Relaxed structures: P4/mmm NbRu(101) on P-6m2 WC(10-10)

6 cells of NbRu(101) on 10 of WC(10-10), with [010] along [1-21-9]; the film is strained by +0.8% and −1.7% in the plane and +0.7% along its normal. The learned potential PET-MAD placed the film on the substrate, for up to three pairs of terminations. DFT then relaxed up to 6 Å on each side of the interface, with the rest of the substrate held and the rest of the film rigid, and the same atoms of each slab alone.

The interface (50 C, 36 Nb, 36 Ru and 50 W atoms), relaxed in r2SCAN+rVV10:
172
Lattice="-8.4986 2.9049 0 -2.8329 -8.7147 0 0 0 38.4" pbc="T T F"
W -8.501 -5.81 7.174
W -5.668 -5.81 7.174
W -2.835 -5.81 7.174
W -8.501 -2.905 7.174
W -5.668 -2.905 7.174
W -2.835 -2.905 7.174
W -8.501 0 7.174
W -5.668 0 7.174
W -2.835 0 7.174
W -0.002 0 7.174
C -4.253 -7.263 7.9
C -9.918 -4.358 7.9
C -7.086 -4.358 7.9
C -4.253 -4.358 7.9
C -1.42 -4.358 7.9
C -7.086 -1.453 7.9
C -4.253 -1.453 7.9
C -1.42 -1.453 7.9
C -7.086 1.452 7.9
C -4.253 1.452 7.9
W -5.667 -7.262 9.605
W -2.834 -7.262 9.605
W -8.5 -4.357 9.605
W -5.667 -4.357 9.605
W -2.834 -4.357 9.605
W -8.5 -1.452 9.605
W -5.667 -1.452 9.605
W -2.834 -1.452 9.605
W -8.5 1.452 9.605
W -5.667 1.452 9.605
C -9.92 -5.81 10.461
C -7.087 -5.81 10.461
C -4.254 -5.81 10.461
C -9.92 -2.905 10.461
C -7.087 -2.905 10.461
C -4.254 -2.905 10.461
C -1.421 -2.905 10.461
C -7.087 0 10.461
C -4.254 0 10.461
C -1.421 0 10.461
W -8.499 -5.81 12.135
W -5.666 -5.81 12.135
W -2.833 -5.81 12.135
W -8.499 -2.905 12.135
W -5.666 -2.905 12.135
W -2.833 -2.905 12.135
W -8.499 0 12.135
W -5.666 0 12.135
W -2.833 0 12.135
W 0 0 12.135
C -4.249 -7.262 12.974
C -9.915 -4.357 12.974
C -7.082 -4.357 12.974
C -4.249 -4.357 12.974
C -1.416 -4.357 12.974
C -7.082 -1.453 12.974
C -4.249 -1.453 12.974
C -1.416 -1.453 12.974
C -7.082 1.452 12.974
C -4.249 1.452 12.974
W -5.665 -7.268 14.638
W -5.669 -4.355 14.634
W -2.829 -4.36 14.644
W -2.832 -1.448 14.643
W -2.827 -7.268 14.669
W -8.506 -4.358 14.668
W -8.496 -1.456 14.655
W -5.666 -1.451 14.65
W -8.497 1.455 14.659
W -5.672 1.454 14.656
C -9.925 -5.814 15.542
C -7.109 -5.803 15.469
C -4.224 -5.821 15.465
C -9.906 -2.901 15.51
C -7.082 -2.909 15.502
C -4.251 -2.912 15.453
C -1.422 -2.906 15.47
C -7.074 0.004 15.498
C -4.254 0.014 15.474
C -1.411 0.005 15.511
W -5.665 -5.807 17.058
W -5.65 -2.918 17.138
W -2.861 -2.913 17.138
W -8.509 0.002 17.138
W -8.502 -5.834 17.221
W -2.822 -5.78 17.185
W -8.492 -2.9 17.195
W -5.659 0.035 17.182
W -2.831 0.007 17.16
W -0.011 0.001 17.243
C -4.261 -1.434 17.734
C -1.432 -1.483 17.836
C -7.059 -7.23 17.943
C -4.274 -4.401 17.928
C -9.892 -1.387 17.921
C -9.918 -4.325 18.047
C -7.029 -1.504 17.994
C -4.343 -7.235 18.108
C -7.045 -4.389 18.095
C -7.144 1.436 18.07
Nb -5.78 -5.664 19.624
Ru -6.679 -2.854 19.737
Nb -1.467 -2.329 19.739
Ru -9.698 -2.228 19.726
Nb -4.309 -1.318 19.741
Nb -2.951 -6.867 19.822
Nb -8.566 -4.67 19.792
Nb -7.267 -0.237 19.759
Ru -3.749 -3.9 19.892
Ru -5.075 1.34 19.855
Ru -2.253 0.357 20.004
Ru -7.811 2.274 20.075
Nb -2.227 -4.394 22.005
Nb -5.125 -3.457 21.996
Nb -7.963 -2.436 21.989
Ru -5.795 -0.787 22.049
Ru -4.384 -6.112 22.073
Ru -7.197 -5.159 22.069
Ru -10.055 -4.208 22.134
Ru -2.972 -1.772 22.107
Ru -8.592 0.216 22.145
Nb -3.677 0.912 22.067
Nb -0.859 -0.098 22.164
Nb -6.475 1.896 22.201
Ru -3.683 -3.941 24.166
Ru -6.514 -2.954 24.165
Ru -9.338 -1.996 24.189
Ru -2.257 0.431 24.261
Ru -5.065 1.385 24.274
Ru -7.908 2.373 24.298
Nb -2.959 -6.513 24.416
Nb -5.8 -5.556 24.415
Nb -8.601 -4.576 24.432
Nb -4.385 -1.261 24.418
Nb -7.199 -0.286 24.436
Nb -1.56 -2.224 24.462
Nb -3.475 -8.248 26.609
Nb -6.308 -7.28 26.609
Nb -9.141 -6.311 26.609
Ru -4.183 -5.585 26.609
Ru -7.016 -4.617 26.609
Nb -2.059 -3.891 26.609
Ru -9.849 -3.649 26.609
Nb -4.891 -2.922 26.609
Nb -7.724 -1.954 26.609
Ru -2.767 -1.228 26.609
Ru -5.6 -0.26 26.609
Ru -8.433 0.709 26.609
Nb -2.725 -5.968 28.864
Nb -5.558 -5 28.864
Nb -8.391 -4.032 28.864
Nb -1.308 -1.611 28.864
Nb -4.141 -0.643 28.864
Nb -6.974 0.326 28.864
Ru -4.85 -7.645 28.966
Ru -7.683 -6.677 28.966
Ru -10.516 -5.708 28.966
Ru -3.433 -3.288 28.966
Ru -6.266 -2.319 28.966
Ru -9.099 -1.351 28.966
Ru -4.136 -5.471 30.944
Ru -6.969 -4.502 30.944
Ru -9.802 -3.534 30.944
Ru -2.719 -1.113 30.944
Ru -5.552 -0.145 30.944
Ru -8.385 0.823 30.944
Nb -3.434 -8.139 31.189
Nb -6.267 -7.171 31.189
Nb -9.1 -6.203 31.189
Nb -2.018 -3.782 31.189
Nb -4.85 -2.813 31.189
Nb -7.683 -1.845 31.189

The strained slab of P4/mmm NbRu(101) alone (36 Nb and 36 Ru atoms), relaxed in r2SCAN+rVV10:
72
Lattice="-8.4986 2.9049 0 -2.8329 -8.7147 0 0 0 25.6" pbc="T T F"
Nb -2.8 -6.736 7.11
Nb -5.633 -5.768 7.11
Nb -8.466 -4.801 7.11
Nb -1.384 -2.379 7.11
Nb -4.216 -1.411 7.11
Nb -7.05 -0.443 7.11
Ru -3.502 -4.064 7.353
Ru -6.336 -3.1 7.353
Ru -9.169 -2.131 7.353
Ru -2.086 0.294 7.353
Ru -4.92 1.258 7.353
Ru -7.753 2.227 7.353
Ru -4.223 -6.274 9.375
Ru -7.056 -5.306 9.376
Nb -2.094 -4.572 9.407
Ru -9.889 -4.338 9.376
Nb -4.926 -3.605 9.407
Nb -7.759 -2.636 9.407
Ru -2.807 -1.917 9.376
Ru -5.639 -0.949 9.376
Nb -0.677 -0.215 9.407
Ru -8.472 0.019 9.375
Nb -3.51 0.753 9.407
Nb -6.343 1.721 9.407
Ru -3.5 -4.085 11.555
Ru -6.333 -3.117 11.555
Ru -9.166 -2.15 11.554
Ru -2.084 0.271 11.555
Ru -4.917 1.24 11.555
Ru -7.749 2.209 11.555
Nb -2.8 -6.714 11.767
Nb -5.632 -5.747 11.766
Nb -8.464 -4.778 11.767
Nb -1.381 -2.357 11.767
Nb -4.215 -1.389 11.767
Nb -7.049 -0.42 11.767
Nb -3.298 -8.385 13.935
Nb -6.131 -7.417 13.935
Nb -8.964 -6.449 13.935
Ru -4.006 -5.723 13.935
Ru -6.839 -4.754 13.935
Nb -1.881 -4.028 13.935
Ru -9.672 -3.786 13.935
Nb -4.714 -3.06 13.935
Nb -7.547 -2.091 13.935
Ru -2.59 -1.365 13.935
Ru -5.423 -0.397 13.935
Ru -8.255 0.571 13.935
Nb -2.548 -6.106 16.19
Nb -5.38 -5.137 16.19
Nb -8.213 -4.169 16.19
Nb -1.131 -1.748 16.19
Nb -3.964 -0.78 16.19
Nb -6.797 0.188 16.19
Ru -4.673 -7.782 16.292
Ru -7.506 -6.814 16.292
Ru -10.338 -5.846 16.292
Ru -3.256 -3.425 16.292
Ru -6.089 -2.457 16.292
Ru -8.922 -1.488 16.292
Ru -3.959 -5.608 18.27
Ru -6.792 -4.64 18.27
Ru -9.624 -3.671 18.27
Ru -2.542 -1.251 18.27
Ru -5.375 -0.282 18.27
Ru -8.208 0.686 18.27
Nb -3.257 -8.277 18.515
Nb -6.09 -7.308 18.515
Nb -8.922 -6.34 18.515
Nb -1.84 -3.919 18.515
Nb -4.673 -2.951 18.515
Nb -7.506 -1.983 18.515
